Relaxed structures: Im-3m Cs(100) on Fm-3m LuS(100)

2 cells of Cs(100) on 5 of LuS(100), with [011] along [01-3]; the film is strained by −3.1% and −3.1% in the plane and +0.9% along its normal. The learned potential PET-MAD placed the film on the substrate, for up to three pairs of terminations. DFT then relaxed up to 6 Å on each side of the interface, with the rest of the substrate held and the rest of the film rigid, and the same atoms of each slab alone.

The interface (Cs8Lu25S25), relaxed in r2SCAN+rVV10:
58
Lattice="3.7756 7.5511 0 -7.5511 3.7756 0 0 0 38.4" pbc="T T F"
S -1.885 1.886 7.491
S -5.661 5.662 7.491
S -1.885 5.662 7.491
S 1.89 5.662 7.491
S -1.885 9.438 7.491
Lu -3.773 3.772 7.811
Lu 0.002 3.772 7.811
Lu -3.773 7.548 7.811
Lu 0.002 7.548 7.811
Lu -3.773 11.324 7.811
Lu -1.887 1.887 10.314
Lu -5.663 5.663 10.314
Lu -1.887 5.663 10.314
Lu 1.888 5.663 10.314
Lu -1.887 9.439 10.314
S 0 0.001 10.375
S -3.776 3.776 10.375
S 0 3.776 10.375
S -3.776 7.552 10.375
S 0 7.552 10.375
Lu 0 0 13.01
S -1.888 1.888 13.01
Lu -3.776 3.776 13.01
Lu 0 3.776 13.01
S -5.663 5.663 13.01
S -1.888 5.663 13.01
S 1.888 5.663 13.01
Lu -3.776 7.551 13.01
Lu 0 7.551 13.01
S -1.888 9.439 13.01
S -0.007 3.778 15.616
S -3.781 7.549 15.611
S -0.002 7.555 15.627
S 3.775 7.551 15.619
S -3.781 3.776 15.653
Lu -1.889 1.892 15.79
Lu -5.671 5.663 15.79
Lu -1.894 5.667 15.792
Lu 1.884 5.663 15.776
Lu -1.889 9.435 15.788
Lu -3.809 7.548 18.14
Lu -3.784 3.781 18.225
Lu -0.005 3.809 18.152
Lu 0.027 7.547 18.175
Lu -3.784 11.3 18.157
S -1.894 9.411 18.545
S -1.867 1.895 18.551
S -5.7 5.665 18.56
S -1.899 5.692 18.564
S 1.889 5.66 18.552
Cs -0.131 1.963 21.767
Cs -2.234 7.743 21.77
Cs -3.981 3.865 24.666
Cs 1.546 5.848 24.661
Cs -0.289 2.025 27.701
Cs -2.176 7.688 27.701
Cs -4.032 3.916 30.921
Cs 1.632 5.804 30.921

The strained slab of Im-3m Cs(100) alone (Cs8), relaxed in r2SCAN+rVV10:
8
Lattice="3.7756 7.5511 0 -7.5511 3.7756 0 0 0 23.04" pbc="T T F"
Cs -0.289 2.031 6.763
Cs -2.162 7.686 6.76
Cs -4.09 3.916 9.996
Cs 1.58 5.8 9.997
Cs -0.329 2.015 13.06
Cs -2.217 7.678 13.06
Cs -4.073 3.906 16.28
Cs 1.591 5.794 16.28
